Relaxed structures: In0.4375Ga0.5625As/In0.0625Al0.5625Ga0.375As on InP(001)

Each layer is strained to the substrate's lattice, and an alloy is one quasirandom cell.

Bulk In0.0625Al0.5625Ga0.375As, strained in its (001) plane (9 Al, 16 As, 6 Ga and 1 In atoms), relaxed in r2SCAN+rVV10:
32
Lattice="8.3226 0 0 0 8.3226 0 0 0 10.982" pbc="T T T"
Al 4.172 4.176 0.667
Al 8.311 4.176 0.663
Ga 4.173 8.307 0.661
Al 8.311 8.308 0.659
As 2.08 4.261 1.976
As 2.079 8.227 1.979
As 6.242 4.161 2.057
As 6.243 8.321 2.059
In 2.08 2.081 3.43
Al 6.241 2.079 3.432
Al 2.082 6.244 3.431
Al 6.242 6.243 3.431
As 0 6.242 4.802
As 4.163 6.242 4.8
As 4.253 2.081 4.879
As 8.227 2.082 4.884
Ga 4.177 4.176 6.203
Al 8.305 4.176 6.2
Ga 4.178 8.308 6.202
Ga 8.306 8.308 6.202
As 2.081 4.16 7.546
As 2.081 0.001 7.55
As 6.243 4.171 7.581
As 6.242 8.313 7.584
Ga 2.082 2.08 8.924
Al 6.242 2.08 8.928
Ga 2.082 6.242 8.919
Al 6.242 6.242 8.921
As 0 2.081 10.3
As 4.162 2.081 10.297
As 4.174 6.24 10.271
As 8.31 6.242 10.274

A superlattice of the two layers (15 Al, 48 As, 21 Ga and 12 In atoms), relaxed in r2SCAN:
96
Lattice="8.3226 0 0 0 8.3226 0 0 0 33.8619" pbc="T T T"
Ga 4.201 4.199 0.773
In 8.286 4.205 0.793
Ga 4.204 8.283 0.814
In 8.289 8.281 0.802
As 2.192 4.25 2.178
As 2.176 8.234 2.218
As 6.129 4.181 2.293
As 6.152 8.308 2.332
Ga 2.138 6.224 3.635
In 2.129 2.098 3.677
Ga 6.181 2.102 3.667
Ga 6.189 6.226 3.679
As 0.008 6.158 4.949
As 8.209 2.178 5.058
As 4.156 6.241 5.088
As 4.268 2.08 5.196
Ga 4.187 4.195 6.489
Ga 8.28 4.205 6.462
Ga 4.196 8.287 6.497
In 8.287 8.293 6.486
As 2.081 4.163 7.784
As 2.188 0.005 7.877
As 6.223 4.27 7.898
As 6.132 8.222 7.99
In 2.149 2.11 9.412
In 6.184 2.107 9.416
In 2.139 6.218 9.408
Ga 6.184 6.223 9.408
As 8.216 6.238 10.762
As 0.008 2.083 10.879
As 4.271 6.218 10.977
As 4.166 2.097 11.095
Ga 4.2 4.193 12.425
In 8.286 4.199 12.383
Ga 4.201 8.285 12.397
In 8.288 8.283 12.373
As 2.169 4.275 13.807
As 2.174 8.207 13.793
As 6.153 0.004 13.904
As 6.155 4.155 13.919
In 2.108 2.075 15.243
Ga 6.2 2.075 15.291
Ga 2.121 6.245 15.269
Ga 6.21 6.245 15.257
As 8.309 6.247 16.597
As 8.231 2.074 16.702
As 4.183 6.236 16.669
As 4.239 2.079 16.773
Al 8.288 4.192 18.003
Al 8.289 8.29 18.012
Al 4.194 4.189 18.066
Ga 4.195 8.287 18.057
As 2.065 4.263 19.323
As 2.067 8.223 19.329
As 6.257 4.179 19.45
As 6.256 8.302 19.454
In 2.071 2.082 20.785
Al 6.248 2.079 20.801
Al 2.073 6.242 20.792
Al 6.249 6.241 20.831
As 4.249 2.08 22.237
As 0.009 6.24 22.185
As 4.153 6.241 22.17
As 8.229 2.081 22.254
Ga 4.174 4.173 23.572
Al 8.308 4.173 23.573
Ga 4.174 8.309 23.571
Ga 8.309 8.309 23.575
As 2.079 0.002 24.924
As 2.078 4.158 24.919
As 6.245 4.17 24.949
As 6.243 8.312 24.954
Ga 2.079 2.081 26.297
Al 6.246 2.08 26.298
Ga 2.078 6.241 26.291
Al 6.246 6.24 26.293
As 4.173 6.238 27.631
As 0 2.082 27.682
As 4.162 2.081 27.651
As 8.31 6.24 27.662
Al 4.169 4.171 29
Al 8.312 4.172 29.038
Ga 4.171 8.31 28.992
Al 8.313 8.311 29.03
As 2.101 4.254 30.338
As 2.099 8.232 30.336
As 6.221 0.008 30.402
As 6.217 4.152 30.404
In 2.125 2.078 31.806
Al 6.199 2.077 31.794
Al 2.125 6.245 31.782
Al 6.21 6.244 31.753
As 8.313 6.247 33.027
As 8.218 2.078 33.16
As 4.189 6.251 33.203
As 4.264 2.071 33.333
